Relaxed structures: R-3c Ga2O3(10-11) on P213 RuGe(100)

2 cells of Ga2O3(10-11) on 2 of RuGe(100), with [1-210] along [010]; the film is strained by +3.0% and −2.9% in the plane and +0.4% along its normal. The learned potential PET-MAD placed the film on the substrate, for up to three pairs of terminations. DFT then relaxed up to 6 Å on each side of the interface, with the rest of the substrate held and the rest of the film rigid, and the same atoms of each slab alone.

The interface (36 Ga, 40 Ge, 54 O and 40 Ru atoms), relaxed in r2SCAN+rVV10:
170
Lattice="4.8428 0 0 0 9.6857 0 0 0 56" pbc="T T F"
Ge 0.853 3.149 6.834
Ge 0.853 7.992 6.834
Ru 1.576 0.739 6.933
Ru 1.576 5.581 6.933
Ge 3.991 0.745 7.559
Ge 3.991 5.588 7.559
Ru 3.17 3.103 7.818
Ru 3.17 7.946 7.818
Ru 0.627 4.194 9.138
Ru 0.627 9.036 9.138
Ge 1.654 1.68 9.224
Ge 1.654 6.523 9.224
Ge 3.212 4.062 10.086
Ge 3.212 8.905 10.086
Ru 4.229 1.804 10.246
Ru 4.229 6.646 10.246
Ru 1.807 0.633 11.477
Ru 1.807 5.476 11.477
Ge 0.792 3.213 11.661
Ge 0.792 8.056 11.661
Ge 4.051 0.792 12.498
Ge 4.051 5.635 12.498
Ru 3.042 3.042 12.669
Ru 3.042 7.885 12.669
Ru 0.621 4.222 13.911
Ru 0.621 9.065 13.911
Ge 1.629 1.629 14.082
Ge 1.629 6.472 14.082
Ge 3.213 4.051 14.92
Ge 3.213 8.894 14.92
Ru 4.222 1.8 15.091
Ru 4.222 6.643 15.091
Ru 1.8 0.621 16.333
Ru 1.8 5.464 16.333
Ge 0.792 3.213 16.504
Ge 0.792 8.056 16.504
Ge 4.051 0.792 17.341
Ge 4.051 5.635 17.341
Ru 3.042 3.042 17.512
Ru 3.042 7.885 17.512
Ru 0.621 4.222 18.754
Ru 0.621 9.065 18.754
Ge 1.629 1.629 18.925
Ge 1.629 6.472 18.925
Ge 3.213 4.051 19.763
Ge 3.213 8.894 19.763
Ru 4.222 1.8 19.934
Ru 4.222 6.643 19.934
Ru 1.8 0.621 21.176
Ru 1.8 5.464 21.176
Ge 0.792 3.213 21.347
Ge 0.792 8.056 21.347
Ge 4.051 0.792 22.184
Ge 4.051 5.635 22.184
Ru 3.042 3.042 22.355
Ru 3.042 7.885 22.355
Ru 0.621 4.222 23.597
Ru 0.621 9.065 23.597
Ge 1.629 1.629 23.768
Ge 1.629 6.472 23.768
Ge 3.211 4.051 24.611
Ge 3.209 8.905 24.609
Ru 4.235 1.826 24.753
Ru 4.22 6.629 24.775
Ru 1.803 0.647 25.991
Ru 1.803 5.45 26.024
Ge 0.8 3.188 26.235
Ge 0.745 8.095 26.16
Ge 4.075 0.835 27.002
Ge 4.103 5.592 27.035
Ru 2.995 7.917 27.111
Ru 3.072 3.053 27.171
Ru 0.635 9.119 28.377
Ru 0.769 4.15 28.512
Ge 1.666 6.424 28.557
Ge 1.643 1.653 28.731
Ge 3.135 9.169 29.263
Ge 3.225 4.278 29.354
Ru 4.182 6.638 29.39
Ru 3.945 1.811 29.851
O 2.85 8.13 30.804
O 0.606 3.355 30.902
Ga 1.026 7.319 31.091
Ga 2.28 2.647 31.417
O 4.061 0.809 31.753
O 1.605 5.739 31.871
Ga 0.106 4.599 32.269
Ga 2.687 9.345 32.318
O 0.983 8.534 32.567
O 3.257 3.721 32.65
O 1.815 1.459 32.918
O 4.18 6.226 33.04
Ga 0.16 0.665 33.404
Ga 2.527 5.488 33.48
O 1.051 4.067 33.882
O 3.573 8.922 33.891
Ga 0.118 7.517 34.173
Ga 2.561 2.755 34.276
O 4.229 1.928 34.637
O 1.805 6.813 34.675
O 3.278 4.529 35.14
O 0.932 9.438 35.053
Ga 0.141 3.774 35.523
Ga 2.573 8.599 35.516
O 1.611 2.383 35.904
O 4.045 7.233 35.895
Ga 0.161 0.998 36.297
Ga 2.575 5.865 36.327
O 3.303 0.254 36.714
O 0.881 5.097 36.714
O 4.248 2.838 37.151
O 1.827 7.681 37.151
Ga 2.557 2.057 37.552
Ga 0.136 6.9 37.552
O 1.091 0.676 37.965
O 3.513 5.519 37.965
Ga 0.135 4.137 38.376
Ga 2.557 8.98 38.376
O 1.827 3.355 38.779
O 4.248 8.198 38.779
O 3.301 1.097 39.214
O 0.88 5.939 39.214
Ga 0.151 0.318 39.615
Ga 2.573 5.16 39.615
O 4.039 3.779 40.027
O 1.617 8.622 40.027
Ga 2.574 2.397 40.44
Ga 0.152 7.24 40.44
O 0.881 1.617 40.84
O 3.303 6.459 40.84
O 1.827 4.2 41.278
O 4.248 9.043 41.278
Ga 0.136 3.42 41.678
Ga 2.557 8.263 41.678
O 3.513 2.039 42.091
O 1.091 6.881 42.091
Ga 0.135 0.657 42.503
Ga 2.557 5.5 42.503
O 4.248 4.717 42.905
O 1.827 9.56 42.905
O 0.88 2.459 43.34
O 3.301 7.302 43.34
Ga 2.573 1.68 43.741
Ga 0.151 6.523 43.741
O 4.014 0.295 44.095
O 1.593 5.138 44.095
Ga 0.161 3.752 44.579
Ga 2.582 8.595 44.579
O 3.32 3.003 44.97
O 0.898 7.845 44.97
O 1.838 0.718 45.423
O 4.26 5.561 45.423
Ga 2.557 4.792 45.668
Ga 0.136 9.635 45.668
O 1.191 3.431 46.218
O 3.613 8.274 46.218
Ga 2.577 2.038 46.737
Ga 0.155 6.881 46.737
O 4.193 1.132 46.889
O 1.771 5.975 46.889
O 3.492 3.729 47.656
O 1.07 8.572 47.656
Ga 0.453 3.445 48.01
Ga 2.874 8.288 48.01
O 1.403 1.816 48.331
O 3.825 6.659 48.331
Ga 0.208 0.412 48.452
Ga 2.63 5.255 48.452
O 1.164 4.586 49.225
O 3.585 9.429 49.225

The strained slab of R-3c Ga2O3(10-11) alone (36 Ga and 54 O atoms), relaxed in r2SCAN+rVV10:
90
Lattice="4.8428 0 0 0 9.6857 0 0 0 32" pbc="T T F"
O 1.173 3.001 6.798
O 3.596 7.844 6.799
Ga 2.636 2.328 7.573
Ga 0.215 7.169 7.573
O 3.831 0.923 7.694
O 1.411 5.765 7.694
Ga 0.458 4.136 8.019
Ga 2.88 8.979 8.02
O 3.497 3.852 8.368
O 1.076 8.695 8.369
O 1.776 1.605 9.134
O 4.197 6.448 9.134
Ga 0.161 0.698 9.288
Ga 2.583 5.54 9.288
O 1.196 4.15 9.811
O 3.618 8.993 9.811
Ga 2.564 2.788 10.358
Ga 0.142 7.63 10.358
O 4.265 2.018 10.603
O 1.844 6.859 10.604
O 3.328 4.577 11.053
O 0.907 9.421 11.053
Ga 0.168 3.83 11.456
Ga 2.589 8.672 11.456
O 1.599 2.443 11.932
O 4.02 7.286 11.931
Ga 0.158 1.054 12.274
Ga 2.58 5.896 12.274
O 3.307 0.288 12.691
O 0.886 5.131 12.691
O 4.253 2.872 13.128
O 1.832 7.715 13.128
Ga 2.561 2.091 13.529
Ga 0.14 6.934 13.529
O 1.096 0.71 13.941
O 3.517 5.553 13.941
Ga 0.14 4.171 14.353
Ga 2.561 9.014 14.353
O 1.831 3.389 14.756
O 4.253 8.232 14.756
O 3.306 1.131 15.191
O 0.884 5.973 15.191
Ga 0.156 0.352 15.592
Ga 2.577 5.195 15.592
O 4.043 3.813 16.004
O 1.622 8.656 16.004
Ga 2.578 2.432 16.417
Ga 0.157 7.274 16.417
O 0.886 1.651 16.817
O 3.307 6.494 16.817
O 1.832 4.234 17.255
O 4.253 9.077 17.255
Ga 0.14 3.454 17.655
Ga 2.561 8.297 17.655
O 3.517 2.073 18.068
O 1.096 6.916 18.068
Ga 0.14 0.691 18.48
Ga 2.561 5.534 18.48
O 4.253 4.751 18.882
O 1.831 9.594 18.882
O 0.884 2.493 19.317
O 3.306 7.336 19.317
Ga 2.577 1.714 19.718
Ga 0.156 6.557 19.718
O 4.019 0.33 20.072
O 1.598 5.172 20.072
Ga 0.165 3.787 20.556
Ga 2.587 8.629 20.556
O 3.324 3.037 20.947
O 0.903 7.879 20.947
O 1.843 0.752 21.4
O 4.264 5.595 21.4
Ga 2.562 4.826 21.645
Ga 0.14 9.669 21.645
O 1.196 3.465 22.195
O 3.617 8.308 22.195
Ga 2.581 2.072 22.714
Ga 0.16 6.915 22.714
O 4.197 1.167 22.866
O 1.776 6.009 22.866
O 3.496 3.763 23.633
O 1.075 8.606 23.633
Ga 0.457 3.479 23.987
Ga 2.879 8.322 23.987
O 1.408 1.85 24.308
O 3.829 6.693 24.308
Ga 0.213 0.446 24.429
Ga 2.634 5.289 24.429
O 1.169 4.62 25.202
O 3.59 9.463 25.202
